Relaxed point defects in ScInNa2S4 (R-3m)

Each is one defect in a periodic cell, named by the atoms that it adds and removes. Nearby atoms may have rearranged, and its site needn't be the most stable one. Unless it was free, the lattice is the bulk crystal's, which may come from another functional.

S in place of one Na atom (In7Na13S29Sc7, charge +3), loosely relaxed in r2SCAN:
56
Lattice="-9.4769 3.2829 0 -1.8954 9.8487 0 0 -4.3772 -13.1998" pbc="T T T"
Sc -5.685 5.471 -13.196
S -3.787 -2.184 -11.787
S -9.479 1.106 -11.798
S -5.675 1.091 -11.793
S -1.888 1.093 -11.788
S -7.585 4.373 -11.782
S -3.78 4.366 -11.791
S -9.486 7.665 -11.799
Na -7.604 0.026 -10.095
Na -3.785 0.003 -10.102
Na -9.466 3.268 -10.067
Na -5.679 3.286 -10.074
Na -1.859 3.297 -10.079
Na -3.785 6.529 -10.093
Na -7.604 6.571 -10.082
S -1.926 -1.273 -8.081
S -3.624 2.245 -8.059
S -7.71 8.868 -8.079
S -7.546 2.178 -8.006
S -9.498 5.455 -7.998
S -5.694 5.506 -7.999
S -1.895 5.472 -7.889
In -1.863 0.856 -6.772
In -5.512 1.232 -6.756
In -5.897 7.741 -6.767
In -9.435 1.148 -6.645
In -3.859 4.382 -6.636
In -9.455 7.607 -6.64
In -7.587 4.369 -6.541
S -3.798 -0.017 -5.212
S -5.661 3.236 -5.125
S -9.538 3.273 -5.135
S -7.573 6.606 -5.144
S -1.901 3.592 -4.78
S -3.534 6.403 -4.769
S -9.737 9.713 -4.788
S -1.904 5.47 -3.812
Na -7.584 2.218 -3.107
Na -3.824 2.156 -3.119
Na -9.455 5.462 -3.114
Na -5.722 5.458 -3.109
Na -7.544 8.737 -3.126
Na -3.806 8.793 -3.118
S -1.903 1.092 -1.425
S -7.586 4.376 -1.419
S -3.794 4.376 -1.446
S -9.474 7.666 -1.44
S -5.689 7.665 -1.423
S -1.899 7.654 -1.448
S -7.579 10.932 -1.422
Sc -0.009 0.004 -0.008
Sc -5.687 3.271 -0.004
Sc -1.896 3.296 -0.036
Sc -7.572 6.567 -0.005
Sc -3.779 6.558 -0.034
Sc -9.488 9.845 -0.032

S in place of one Na atom (In7Na13S29Sc7, charge -1), loosely relaxed in r2SCAN:
56
Lattice="-9.4769 3.2829 0 -1.8954 9.8487 0 0 -4.3772 -13.1998" pbc="T T T"
Sc -7.495 2.195 -13.178
Sc -9.448 5.436 -13.198
Sc -5.644 5.471 -13.183
Sc -5.813 -1.155 -13.08
Sc -1.681 -1.17 -13.053
Sc -1.89 5.433 -13.146
S -5.626 1.104 -11.799
S -1.853 1.096 -11.802
S -3.771 4.328 -11.812
S -7.525 4.386 -11.751
S -3.755 -2.2 -11.747
S -9.363 1.06 -11.671
S -9.473 7.616 -11.675
Na -3.761 0.039 -9.974
Na -5.65 3.284 -9.955
Na -7.517 0.009 -9.901
Na -9.43 3.327 -9.934
Na -1.924 3.256 -9.936
Na -3.772 6.546 -9.927
Na -7.539 6.556 -9.911
S -1.874 -1.016 -8.135
S -7.574 2.224 -8.103
S -3.808 2.216 -8.082
S -9.458 5.503 -8.11
S -5.673 5.481 -8.088
S -1.892 5.49 -8.115
S -7.561 8.779 -8.108
In -5.68 7.714 -6.659
In -9.471 1.133 -6.64
In -5.693 1.117 -6.592
In -1.896 1.13 -6.616
In -7.584 4.406 -6.625
In -3.78 4.41 -6.576
In -9.505 7.696 -6.63
S -3.818 6.672 -5.264
S -1.895 3.266 -5.191
S -7.624 6.613 -5.181
S -9.472 9.878 -5.193
S -3.792 0.02 -5.127
S -9.465 3.317 -5.143
S -5.701 3.319 -5.129
Na -5.936 5.554 -3.376
Na -7.577 2.154 -3.284
Na -3.751 2.223 -3.294
Na -9.533 5.539 -3.259
Na -3.729 8.686 -3.257
Na -7.683 8.782 -3.266
S -3.433 5.3 -2.635
S -1.821 1.069 -1.383
S -7.533 4.368 -1.387
S -5.711 7.71 -1.439
S -1.75 7.774 -1.372
S -7.572 10.931 -1.389
S -9.43 7.608 -1.347
S -3.717 3.993 -1.089
Sc -3.703 6.477 -0.278

S in place of one Na atom (In7Na13S29Sc7, charge +2, atomic moments summing to 0.7 μB), loosely relaxed in r2SCAN:
56
Lattice="-9.4769 3.2829 0 -1.8954 9.8487 0 0 -4.3772 -13.1998" pbc="T T T"
Sc -5.74 -1.129 -13.172
Sc -1.884 -1.097 -13.196
Sc -7.593 2.179 -13.198
Sc -3.794 2.199 -13.198
Sc -5.705 5.465 -13.194
S -3.802 -2.192 -11.782
S -9.488 1.091 -11.77
S -5.692 1.081 -11.784
S -1.901 1.088 -11.765
S -7.593 4.368 -11.776
S -3.798 4.373 -11.769
S -9.505 7.647 -11.772
Na -3.788 -0.006 -10.053
Na -7.621 0.024 -10.035
Na -9.469 3.282 -10.01
Na -5.683 3.271 -10.035
Na -1.88 3.279 -10.007
Na -3.789 6.531 -10.045
Na -7.613 6.566 -10.029
S -7.633 8.843 -8.188
S -7.542 2.276 -8.095
S -5.691 5.524 -8.056
S -1.857 -1.278 -8.039
S -3.695 2.159 -8.05
S -1.902 5.457 -7.963
S -9.527 5.519 -7.947
In -5.873 7.757 -6.786
In -1.857 0.866 -6.749
In -3.862 4.345 -6.745
In -9.307 1.139 -6.617
In -5.635 1.164 -6.626
In -7.568 4.404 -6.556
In -9.397 7.747 -6.613
S -3.696 -0.045 -5.189
S -9.347 9.933 -5.165
S -9.481 3.325 -5.118
S -5.586 3.334 -5.133
S -7.515 6.623 -5.141
S -1.892 3.589 -4.846
S -3.521 6.409 -4.846
S -2.236 5.277 -3.727
Na -7.614 2.146 -3.173
Na -3.839 2.143 -3.154
Na -7.62 8.75 -3.173
Na -9.452 5.471 -3.146
Na -5.731 5.455 -3.143
Na -3.794 8.784 -3.149
S -1.913 1.095 -1.414
S -7.599 4.353 -1.415
S -3.822 4.358 -1.381
S -9.489 7.646 -1.408
S -5.703 7.658 -1.42
S -1.92 7.652 -1.408
S -7.603 10.929 -1.411
Sc -9.508 9.825 -0.015
Sc -1.915 9.837 0.001

S in place of one Sc atom (In7Na14S29Sc6, charge +1), relaxed in r2SCAN:
56
Lattice="-9.4769 3.2829 0 -1.8954 9.8487 0 0 -4.3772 -13.1998" pbc="T T T"
Sc -1.906 -1.081 -13.194
Sc -3.798 2.188 -13.196
Sc -5.696 5.472 -13.197
S -9.484 0.964 -11.867
S -3.68 4.435 -11.854
S -9.585 7.733 -11.866
S -3.821 -2.188 -11.781
S -5.679 1.121 -11.787
S -1.884 1.071 -11.784
S -7.585 4.387 -11.765
Na -7.573 0.005 -9.906
Na -3.791 0.005 -9.906
Na -9.475 3.303 -9.882
Na -5.697 3.283 -9.886
Na -1.893 3.284 -9.91
Na -7.572 6.573 -9.879
Na -3.796 6.565 -9.902
S -1.891 -1.091 -8.082
S -7.58 2.191 -8.084
S -3.788 2.193 -8.081
S -9.473 5.485 -8.083
S -5.679 5.469 -8.07
S -1.891 5.478 -8.073
S -7.584 8.758 -8.072
In -9.477 1.099 -6.605
In -5.689 1.1 -6.602
In -1.894 1.096 -6.611
In -7.594 4.377 -6.605
In -3.786 4.372 -6.602
In -9.485 7.659 -6.597
In -5.688 7.66 -6.602
S -3.793 0.001 -5.13
S -9.491 3.282 -5.131
S -5.702 3.289 -5.133
S -1.903 3.269 -5.12
S -7.59 6.561 -5.127
S -3.791 6.564 -5.128
S -9.487 9.844 -5.126
Na -7.588 2.185 -3.307
Na -3.817 2.194 -3.328
Na -1.901 5.448 -3.324
Na -9.482 5.476 -3.299
Na -5.672 5.481 -3.328
Na -3.803 8.746 -3.298
Na -7.587 8.753 -3.298
S -3.795 4.371 -1.438
S -5.701 7.632 -1.419
S -9.494 7.687 -1.42
S -7.556 10.947 -1.424
S -1.781 1.021 -1.336
S -7.713 4.314 -1.344
S -1.893 7.797 -1.339
S -0.002 0.008 -0.011
Sc -5.679 3.28 0
Sc -7.581 6.574 -0.003
Sc -9.472 9.844 -0.006

S in place of one Sc atom (In7Na14S29Sc6, charge -1), loosely relaxed in r2SCAN:
56
Lattice="-9.4769 3.2829 0 -1.8954 9.8487 0 0 -4.3772 -13.1998" pbc="T T T"
Sc -5.768 -1.132 -13.153
Sc -3.873 2.075 -13.184
S -2.2 4.979 -13.181
Sc -9.382 5.468 -13.01
S -3.763 4.396 -11.882
S -3.721 -2.192 -11.81
S -1.923 1.107 -11.758
S -9.494 1.181 -11.771
S -7.46 4.332 -11.783
S -5.683 1.085 -11.727
S -9.128 7.491 -11.549
Na -7.626 -0.06 -10.048
Na -3.769 -0.033 -9.963
Na -9.468 3.289 -9.979
Na -1.803 3.311 -10.006
Na -3.73 6.623 -10.001
Na -5.729 3.213 -9.892
Na -7.38 6.484 -9.892
S -1.89 -1.098 -8.055
S -7.589 2.175 -8.066
S -3.775 2.197 -8.087
S -9.465 5.465 -8.06
S -5.644 5.462 -8.063
S -1.891 5.481 -8.083
S -7.575 8.754 -8.065
In -5.689 1.087 -6.609
In -1.896 1.084 -6.594
In -7.596 4.374 -6.604
In -3.775 4.38 -6.6
In -9.477 7.672 -6.609
In -5.689 7.667 -6.579
In -1.901 7.655 -6.579
S -5.716 3.294 -5.156
S -3.81 0.008 -5.123
S -9.487 3.273 -5.107
S -1.898 3.281 -5.148
S -7.602 6.561 -5.133
S -3.792 6.567 -5.099
S -9.497 9.852 -5.101
Na -3.976 2.295 -3.325
Na -1.903 5.376 -3.271
Na -7.608 2.254 -3.205
Na -5.715 5.504 -3.219
Na -7.588 8.745 -3.227
Na -3.815 8.857 -3.181
Na -9.495 5.437 -3.144
S -2.209 1.347 -1.669
S -7.512 4.384 -1.429
S -3.817 4.442 -1.421
S -9.464 7.73 -1.41
S -5.667 7.674 -1.43
S -7.674 10.939 -1.425
S -1.913 7.704 -1.256
Sc -5.676 9.949 -0.162
Sc -1.881 3.236 -0.052
Sc -7.643 6.48 -0.012

S in place of one Sc atom (In7Na14S29Sc6, charge -3), loosely relaxed in r2SCAN:
56
Lattice="-9.4769 3.2829 0 -1.8954 9.8487 0 0 -4.3772 -13.1998" pbc="T T T"
Sc -1.748 -1.307 -13.155
S -9.166 0.45 -12.621
S -7.567 4.279 -11.875
S -3.805 -2.268 -11.832
S -5.684 1.016 -11.819
S -1.896 1.096 -11.8
S -3.942 4.247 -11.771
S -9.3 7.506 -11.721
S -0.463 -1.921 -10.919
Na -7.662 -0.078 -10.151
Na -1.918 3.366 -10.173
Na -3.747 -0.063 -10.1
Na -5.752 3.154 -10.07
Na -4.049 6.235 -9.975
Na -7.51 6.508 -10.03
Na -9.401 3.669 -9.949
S -1.934 -1.073 -8.055
S -7.583 2.205 -8.072
S -3.785 2.181 -8.098
S -1.906 5.445 -8.085
S -7.592 8.757 -8.101
S -5.74 5.442 -8.041
S -9.488 5.511 -8.029
In -0.017 -2.196 -6.663
In -5.693 1.088 -6.632
In -1.919 1.085 -6.59
In -3.79 4.35 -6.612
In -7.616 4.369 -6.553
In -9.49 7.672 -6.59
In -5.715 7.665 -6.599
S -5.695 3.271 -5.151
S -3.791 6.552 -5.177
S -9.5 9.846 -5.164
S -3.825 -0.004 -5.138
S -9.497 3.254 -5.136
S -1.914 3.26 -5.13
S -7.605 6.568 -5.123
Na -3.915 2.219 -3.218
Na -1.878 5.343 -3.174
Na -5.516 5.473 -3.243
Na -7.583 8.729 -3.207
Na -7.651 2.152 -3.143
Na -9.481 5.356 -3.094
Na -3.696 8.765 -3.141
S -7.348 4.396 -1.663
S -2.114 1.131 -1.607
S -1.884 7.474 -1.528
S -9.438 7.614 -1.455
S -5.619 7.647 -1.543
S -7.625 10.883 -1.478
S -3.738 4.307 -1.375
Sc -7.472 6.503 -0.172
Sc -5.738 3.225 -0.062
Sc -3.702 6.576 -0.051
Sc -5.598 9.815 -0.071
Sc -9.511 9.884 -0.027

S in place of one Sc atom (In7Na14S29Sc6, charge -2, atomic moments summing to 0.7 μB), loosely relaxed in r2SCAN:
56
Lattice="-9.4769 3.2829 0 -1.8954 9.8487 0 0 -4.3772 -13.1998" pbc="T T T"
Sc -5.653 5.402 -13.185
S -9.321 0.208 -13.027
S -3.744 -2.228 -11.794
S -5.745 1.02 -11.793
S -1.916 1.078 -11.782
S -7.608 4.318 -11.834
S -3.945 4.277 -11.726
S -9.313 7.552 -11.703
S -9.607 1.27 -11.288
Na -1.913 3.357 -10.118
Na -7.549 -0.127 -9.99
Na -3.787 -0.023 -10.042
Na -5.765 3.2 -10.027
Na -7.506 6.505 -10.005
Na -9.466 3.546 -9.923
Na -3.903 6.397 -9.949
S -1.895 -1.095 -8.089
S -7.587 2.183 -8.081
S -3.777 2.172 -8.09
S -5.707 5.447 -8.056
S -1.891 5.445 -8.078
S -7.571 8.74 -8.076
S -9.475 5.494 -8.042
In -5.678 1.082 -6.619
In -1.906 1.078 -6.597
In -3.788 4.347 -6.617
In -7.599 4.365 -6.578
In -5.686 7.649 -6.602
In -1.9 7.645 -6.639
In -9.482 7.656 -6.58
S -5.699 3.265 -5.152
S -3.781 6.547 -5.16
S -9.482 9.84 -5.152
S -3.796 -0.02 -5.131
S -9.492 3.253 -5.138
S -1.913 3.259 -5.122
S -7.591 6.557 -5.124
Na -5.541 5.524 -3.271
Na -7.66 2.128 -3.154
Na -3.928 2.234 -3.25
Na -9.461 5.396 -3.162
Na -1.884 5.4 -3.202
Na -7.584 8.735 -3.21
Na -3.743 8.737 -3.152
S -7.316 4.38 -1.663
S -2.115 1.136 -1.588
S -1.92 7.504 -1.489
S -5.694 7.638 -1.457
S -3.771 4.338 -1.392
S -9.463 7.637 -1.436
S -7.605 10.889 -1.442
Sc -1.863 3.192 -0.067
Sc -7.599 6.479 -0.077
Sc -5.724 3.221 -0.012
Sc -3.744 6.611 -0.011
Sc -9.534 9.919 -0.007

S in place of one In atom (In6Na14S29Sc7, charge +1), loosely relaxed in r2SCAN:
56
Lattice="-9.4769 3.2829 0 -1.8954 9.8487 0 0 -4.3772 -13.1998" pbc="T T T"
Sc -9.471 -1.093 -13.198
S -3.78 -2.188 -11.778
S -9.47 1.095 -11.772
S -5.683 1.097 -11.783
S -1.894 1.096 -11.785
S -7.576 4.377 -11.78
S -3.786 4.371 -11.781
S -9.471 7.658 -11.778
Na -7.564 -0.001 -9.962
Na -3.796 0.005 -9.976
Na -9.468 3.283 -9.972
Na -5.691 3.281 -9.985
Na -1.893 3.286 -9.971
Na -3.777 6.539 -9.984
Na -7.563 6.58 -9.982
S -7.555 2.194 -8.07
S -5.68 5.46 -8.099
S -1.894 5.5 -8.062
S -7.573 8.735 -8.052
S -1.892 -0.936 -8.004
S -3.649 2.116 -7.995
S -9.588 5.419 -8.018
In -9.465 1.105 -6.598
In -5.684 1.088 -6.598
S -1.883 1.086 -6.606
In -7.586 4.383 -6.609
In -3.79 4.372 -6.608
In -9.485 7.661 -6.603
In -5.671 7.65 -6.61
S -3.661 0.062 -5.203
S -1.895 3.132 -5.206
S -9.601 3.346 -5.197
S -5.701 3.28 -5.146
S -3.783 6.544 -5.142
S -7.582 6.587 -5.149
S -9.476 9.846 -5.108
Na -7.555 2.178 -3.227
Na -3.785 2.188 -3.234
Na -9.475 5.473 -3.239
Na -5.689 5.467 -3.245
Na -1.907 5.482 -3.226
Na -7.589 8.74 -3.221
Na -3.795 8.748 -3.233
S -1.889 1.09 -1.417
S -7.582 4.37 -1.43
S -3.793 4.374 -1.427
S -9.481 7.657 -1.432
S -5.685 7.655 -1.43
S -1.891 7.665 -1.43
S -7.574 10.939 -1.423
Sc -5.685 3.282 -0.001
Sc -1.89 3.282 -0.002
Sc -7.582 6.563 -0.008
Sc -3.787 6.562 -0.005
Sc -9.475 9.845 -0.001
Sc -5.679 9.847 -0.006

Na in place of one S atom (In7Na15S27Sc7, charge +1), loosely relaxed in r2SCAN:
56
Lattice="-9.4769 3.2829 0 -1.8954 9.8487 0 0 -4.3772 -13.1998" pbc="T T T"
Sc -5.688 -1.088 -13.182
Sc -9.473 5.453 -13.184
Sc -5.701 5.472 -13.183
Sc -1.898 5.484 -13.152
S -3.808 -2.188 -11.782
S -1.897 1.005 -11.85
S -5.616 1.149 -11.828
S -7.588 4.378 -11.758
S -9.476 1.107 -11.747
S -3.775 4.392 -11.731
S -9.52 7.685 -11.663
Na -7.365 0.478 -10.075
Na -2.139 2.833 -10.114
Na -3.881 -0.035 -9.942
Na -9.493 3.32 -9.903
Na -5.654 3.397 -9.922
Na -7.563 6.568 -9.916
Na -3.895 6.695 -9.948
Na -10.456 8.194 -8.929
S -2.023 -0.989 -8.159
S -7.523 2.339 -8.128
S -3.772 2.312 -8.011
S -5.679 5.556 -8.011
S -9.567 5.704 -8.03
S -7.788 8.797 -8.034
In -1.948 7.277 -6.965
In -5.757 1.131 -6.578
In -1.907 1.099 -6.596
In -7.632 4.369 -6.572
In -5.635 7.712 -6.58
In -3.931 4.39 -6.409
In -9.32 7.626 -6.191
S -9.521 3.208 -5.267
S -3.835 0.015 -5.15
S -5.753 3.253 -5.056
S -1.921 3.333 -5.087
S -3.848 6.562 -5.064
S -7.496 6.489 -5.011
S -9.466 9.852 -5.045
Na -7.655 2.2 -3.251
Na -3.783 8.763 -3.291
Na -3.824 2.167 -3.232
Na -9.49 5.383 -3.249
Na -5.661 5.453 -3.183
Na -1.914 5.519 -3.237
Na -7.569 8.793 -3.214
S -1.907 1.065 -1.41
S -7.591 4.365 -1.379
S -3.799 4.359 -1.426
S -9.475 7.654 -1.429
S -5.682 7.683 -1.415
S -1.878 7.682 -1.389
S -7.608 10.957 -1.376
Sc -3.773 6.577 -0.05
Sc -1.897 3.246 -0.041
Sc -7.585 6.587 -0.022

Na in place of one S atom (In7Na15S27Sc7, charge +3), loosely relaxed in r2SCAN:
56
Lattice="-9.4769 3.2829 0 -1.8954 9.8487 0 0 -4.3772 -13.1998" pbc="T T T"
Sc -7.572 2.202 -13.195
Sc -9.469 5.463 -13.194
Sc -5.695 5.473 -13.193
Sc -1.896 5.473 -13.153
S -1.887 0.996 -11.852
S -5.595 1.154 -11.851
S -3.875 -2.141 -11.846
S -7.578 4.38 -11.766
S -9.471 1.054 -11.687
S -3.751 4.402 -11.691
S -9.512 7.683 -11.686
Na -7.222 0.208 -10.164
Na -1.897 2.886 -10.16
Na -4.127 6.763 -10.158
Na -3.785 0.002 -10.01
Na -9.458 3.266 -10.008
Na -5.676 3.315 -10.003
Na -7.604 6.56 -10.005
Na -1.847 5.49 -9.009
S -1.82 -1.182 -8.095
S -7.648 2.124 -8.061
S -3.746 2.279 -8.098
S -5.577 5.453 -8.061
S -9.502 5.571 -8.062
S -7.7 8.736 -8.099
In -5.704 1.047 -6.634
In -1.928 1.129 -6.636
In -7.584 4.377 -6.633
In -5.64 7.666 -6.631
In -9.488 1.344 -6.359
In -4.009 4.246 -6.362
In -9.263 7.537 -6.366
S -3.797 -0.007 -5.2
S -1.911 3.356 -5.204
S -3.739 6.533 -5.191
S -9.55 9.803 -5.203
S -5.817 3.177 -5.069
S -9.506 3.44 -5.065
S -7.446 6.498 -5.067
Na -3.801 2.146 -3.193
Na -1.894 5.474 -3.18
Na -7.552 8.768 -3.188
Na -3.808 8.762 -3.189
Na -7.617 2.198 -3.141
Na -9.478 5.501 -3.139
Na -5.679 5.452 -3.14
S -3.787 4.367 -1.452
S -1.897 1.069 -1.408
S -7.608 4.39 -1.391
S -9.462 7.656 -1.413
S -5.676 7.678 -1.412
S -1.88 7.675 -1.409
S -7.601 10.937 -1.41
Sc -1.9 3.247 -0.046
Sc -5.71 3.305 -0.044
Sc -3.753 6.577 -0.047

Na in place of one S atom (In7Na15S27Sc7, charge -1), relaxed in r2SCAN:
56
Lattice="-9.4769 3.2829 0 -1.8954 9.8487 0 0 -4.3772 -13.1998" pbc="T T T"
Sc -7.574 2.196 -13.18
Sc -9.469 5.467 -13.195
Sc -1.908 5.465 -13.163
S -3.856 -2.152 -11.833
S -5.615 1.136 -11.841
S -1.879 1.071 -11.802
S -7.581 4.369 -11.762
S -9.479 1.037 -11.682
S -3.795 4.369 -11.737
S -9.489 7.67 -11.741
Na -7.029 -0.024 -10.025
Na -4.305 6.525 -10.026
Na -3.613 -0.078 -9.914
Na -1.905 3.089 -9.888
Na -9.449 3.178 -9.899
Na -7.75 6.537 -9.872
Na -5.696 3.229 -9.831
Na -1.869 6.398 -8.795
S -3.753 1.987 -8.158
S -5.926 5.458 -8.207
S -7.341 8.749 -8.172
S -7.679 1.918 -8.071
S -9.535 5.187 -8.106
S -1.738 -1.427 -8.007
In -3.55 4.485 -6.879
In -9.708 7.776 -6.86
In -5.669 1.035 -6.633
In -7.581 4.413 -6.594
In -5.682 7.557 -6.608
In -1.941 1.163 -6.524
In -1.893 7.806 -6.123
S -5.669 3.299 -5.27
S -7.625 6.603 -5.187
S -3.786 -0.047 -5.146
S -1.919 3.205 -5.004
S -9.477 3.426 -4.994
S -9.433 9.958 -4.968
S -3.812 6.65 -4.937
Na -3.841 2.191 -3.352
Na -5.731 5.454 -3.363
Na -7.519 2.27 -3.277
Na -1.892 5.422 -3.315
Na -9.475 5.569 -3.266
Na -7.587 8.715 -3.316
Na -3.818 8.813 -3.234
S -1.894 1.088 -1.389
S -7.605 4.392 -1.406
S -3.789 4.375 -1.44
S -9.475 7.653 -1.386
S -5.695 7.669 -1.416
S -1.873 7.676 -1.411
S -7.586 10.94 -1.422
Sc -5.693 3.303 -0.051
Sc -1.905 3.267 -0.004
Sc -3.759 6.578 -0.044
Sc -5.702 9.842 -0.007

Na in place of one S atom (In7Na15S27Sc7, charge +2, atomic moments summing to 0.4 μB), loosely relaxed in r2SCAN:
56
Lattice="-9.4769 3.2829 0 -1.8954 9.8487 0 0 -4.3772 -13.1998" pbc="T T T"
Sc -5.686 -1.09 -13.189
Sc -9.475 5.456 -13.184
Sc -5.697 5.468 -13.191
Sc -1.898 5.476 -13.158
S -1.899 1.004 -11.852
S -3.812 -2.188 -11.788
S -9.477 1.096 -11.75
S -5.602 1.148 -11.837
S -7.588 4.372 -11.764
S -3.781 4.387 -11.74
S -9.52 7.687 -11.658
Na -7.349 0.464 -10.129
Na -2.158 2.854 -10.141
Na -3.852 -0.051 -9.971
Na -9.508 3.307 -9.969
Na -5.686 3.366 -9.962
Na -7.57 6.552 -9.963
Na -3.915 6.666 -10.014
Na -10.41 8.206 -8.947
S -1.946 -1.053 -8.116
S -7.625 2.257 -8.084
S -3.805 2.268 -8.041
S -5.688 5.519 -8.047
S -9.566 5.672 -8.026
S -7.777 8.773 -8.042
In -0.049 -2.173 -6.609
In -5.746 1.102 -6.586
In -1.937 1.126 -6.599
In -7.603 4.391 -6.586
In -5.66 7.689 -6.601
In -3.933 4.366 -6.448
In -9.328 7.589 -6.202
S -3.834 0 -5.168
S -9.518 3.299 -5.18
S -5.748 3.245 -5.087
S -1.942 3.331 -5.106
S -3.799 6.567 -5.12
S -9.528 9.852 -5.099
S -7.486 6.509 -5.021
Na -7.609 2.207 -3.195
Na -3.815 2.157 -3.207
Na -9.479 5.431 -3.19
Na -5.675 5.443 -3.165
Na -1.908 5.491 -3.19
Na -7.562 8.789 -3.19
Na -3.802 8.764 -3.238
S -1.9 1.065 -1.411
S -7.588 4.366 -1.377
S -3.802 4.357 -1.437
S -9.466 7.655 -1.428
S -5.68 7.675 -1.428
S -1.872 7.679 -1.403
S -7.605 10.949 -1.382
Sc -3.767 6.574 -0.062
Sc -1.901 3.246 -0.045
Sc -7.576 6.582 -0.025

Na in place of one Sc atom (In7Na15S28Sc6, charge -2), relaxed in r2SCAN:
56
Lattice="-9.4769 3.2829 0 -1.8954 9.8487 0 0 -4.3772 -13.1998" pbc="T T T"
Sc -9.5 5.52 -13.192
S -3.77 -2.18 -11.775
S -5.694 1.069 -11.772
S -1.913 1.115 -11.775
S -7.579 4.376 -11.807
S -9.48 1.239 -11.71
S -3.918 4.312 -11.716
S -9.362 7.589 -11.71
Na -7.618 -0.024 -10.051
Na -1.907 3.324 -10.054
Na -3.76 6.547 -10.052
Na -3.785 0.003 -10.008
Na -5.732 3.249 -9.999
Na -9.484 3.343 -9.998
Na -7.534 6.542 -9.993
S -1.892 -1.09 -8.07
S -7.581 2.195 -8.072
S -3.781 2.188 -8.07
S -9.475 5.477 -8.067
S -5.688 5.474 -8.069
S -1.894 5.478 -8.08
S -7.577 8.761 -8.077
In -0.002 -2.187 -6.603
In -5.688 1.094 -6.602
In -1.896 1.09 -6.597
In -7.586 4.378 -6.595
In -3.791 4.378 -6.61
In -9.48 7.667 -6.609
In -5.689 7.663 -6.603
S -3.798 -0.004 -5.128
S -9.484 3.279 -5.125
S -5.691 3.282 -5.135
S -1.902 3.281 -5.139
S -7.596 6.568 -5.135
S -3.797 6.563 -5.134
S -9.484 9.846 -5.135
Na -7.627 2.206 -3.153
Na -3.843 2.214 -3.212
Na -9.474 5.434 -3.151
Na -1.895 5.415 -3.209
Na -5.644 5.507 -3.207
Na -7.588 8.754 -3.198
Na -3.759 8.785 -3.151
S -2.018 1.169 -1.493
S -7.46 4.445 -1.492
S -1.901 7.515 -1.493
S -3.799 4.38 -1.399
S -9.464 7.644 -1.431
S -5.684 7.687 -1.433
S -7.608 10.937 -1.431
Na -0.003 0.002 -0.006
Sc -1.876 3.238 -0.014
Sc -5.739 3.286 -0.007
Sc -7.616 6.521 0
Sc -3.764 6.612 -0.006
Sc -5.641 9.847 0.001

Na in place of one Sc atom (In7Na15S28Sc6, charge -1, atomic moments summing to 0.7 μB), relaxed in r2SCAN:
56
Lattice="-9.4769 3.2829 0 -1.8954 9.8487 0 0 -4.3772 -13.1998" pbc="T T T"
Sc -3.777 2.233 -13.197
Sc -5.65 5.471 -13.195
S -3.77 -2.179 -11.769
S -5.689 1.074 -11.775
S -1.906 1.112 -11.772
S -7.58 4.394 -11.803
S -9.47 1.253 -11.713
S -3.906 4.315 -11.721
S -9.348 7.582 -11.718
Na -7.603 -0.019 -10.005
Na -3.784 0.005 -9.957
Na -5.721 3.262 -9.952
Na -1.891 3.326 -9.998
Na -3.747 6.556 -10.002
Na -9.476 3.345 -9.943
Na -7.534 6.558 -9.939
S -1.893 -1.09 -8.075
S -7.579 2.193 -8.08
S -3.782 2.187 -8.073
S -9.47 5.483 -8.071
S -5.687 5.474 -8.069
S -1.889 5.485 -8.081
S -7.581 8.763 -8.078
In -9.477 1.102 -6.603
In -5.693 1.095 -6.602
In -1.891 1.089 -6.601
In -7.592 4.372 -6.595
In -3.788 4.377 -6.61
In -9.481 7.665 -6.604
In -5.689 7.665 -6.603
S -3.796 -0.001 -5.13
S -9.49 3.277 -5.117
S -5.693 3.283 -5.132
S -1.905 3.274 -5.136
S -7.593 6.563 -5.131
S -3.795 6.562 -5.134
S -9.489 9.845 -5.133
Na -3.843 2.2 -3.264
Na -1.904 5.41 -3.262
Na -5.651 5.494 -3.252
Na -7.596 8.756 -3.25
Na -7.636 2.197 -3.202
Na -9.492 5.432 -3.204
Na -3.776 8.774 -3.203
S -2.032 1.174 -1.487
S -7.472 4.443 -1.487
S -1.91 7.502 -1.492
S -3.798 4.363 -1.401
S -9.471 7.646 -1.434
S -5.689 7.685 -1.431
S -7.609 10.938 -1.436
Na -0.003 0.002 -0.006
Sc -5.73 3.287 -0.01
Sc -1.877 3.251 -0.002
Sc -7.602 6.524 -0.009
Sc -9.501 9.883 -0.003

Sc in place of one S atom (In7Na14S27Sc8, charge +1), loosely relaxed in r2SCAN:
56
Lattice="-9.4769 3.2829 0 -1.8954 9.8487 0 0 -4.3772 -13.1998" pbc="T T T"
Sc -9.509 5.434 -13.174
Sc -0.059 -4.335 -13.137
Sc -5.692 -1.044 -13.148
S -1.933 1.043 -11.858
S -3.802 -2.172 -11.798
S -9.526 1.153 -11.806
S -5.643 1.179 -11.824
S -7.601 4.356 -11.792
S -3.852 4.409 -11.763
S -9.58 7.736 -11.477
Na -7.498 0.615 -10.111
Na -2.286 2.922 -10.136
Na -3.747 -0.021 -9.971
Na -9.529 3.286 -9.957
Na -7.291 6.381 -9.992
Na -3.825 6.631 -9.956
Na -5.669 3.345 -9.884
Sc -9.688 7.858 -8.761
S -9.489 5.469 -8.327
S -7.557 8.904 -8.295
S -1.899 -1.074 -8.105
S -7.529 2.332 -8.051
S -5.63 5.481 -7.997
S -3.717 2.304 -7.938
In -1.816 6.994 -7.251
In -5.617 7.66 -6.605
In -5.793 1.132 -6.522
In -1.894 1.058 -6.527
In -7.669 4.413 -6.523
In -3.951 4.298 -6.301
In -9.641 7.706 -6.011
S -3.873 -0.027 -5.18
S -3.691 6.547 -5.209
S -9.534 3.457 -5.111
S -7.521 6.59 -5.09
S -5.799 3.272 -4.996
S -9.541 10.047 -5.005
S -2.088 3.204 -4.867
Na -3.767 8.778 -3.351
Na -5.696 5.506 -3.261
Na -7.634 8.832 -3.261
Na -3.927 2.116 -3.176
Na -7.715 2.277 -3.214
Na -9.487 5.455 -3.227
Na -1.948 5.546 -3.217
S -5.708 7.702 -1.468
S -1.925 1.07 -1.412
S -3.862 4.384 -1.427
S -9.502 7.697 -1.441
S -1.893 7.714 -1.354
S -7.612 4.364 -1.338
S -7.674 10.989 -1.325
Sc -1.936 3.275 -0.069
Sc -7.595 6.598 -0.06
Sc -3.816 6.601 -0.071
Sc -5.731 9.865 -0.019
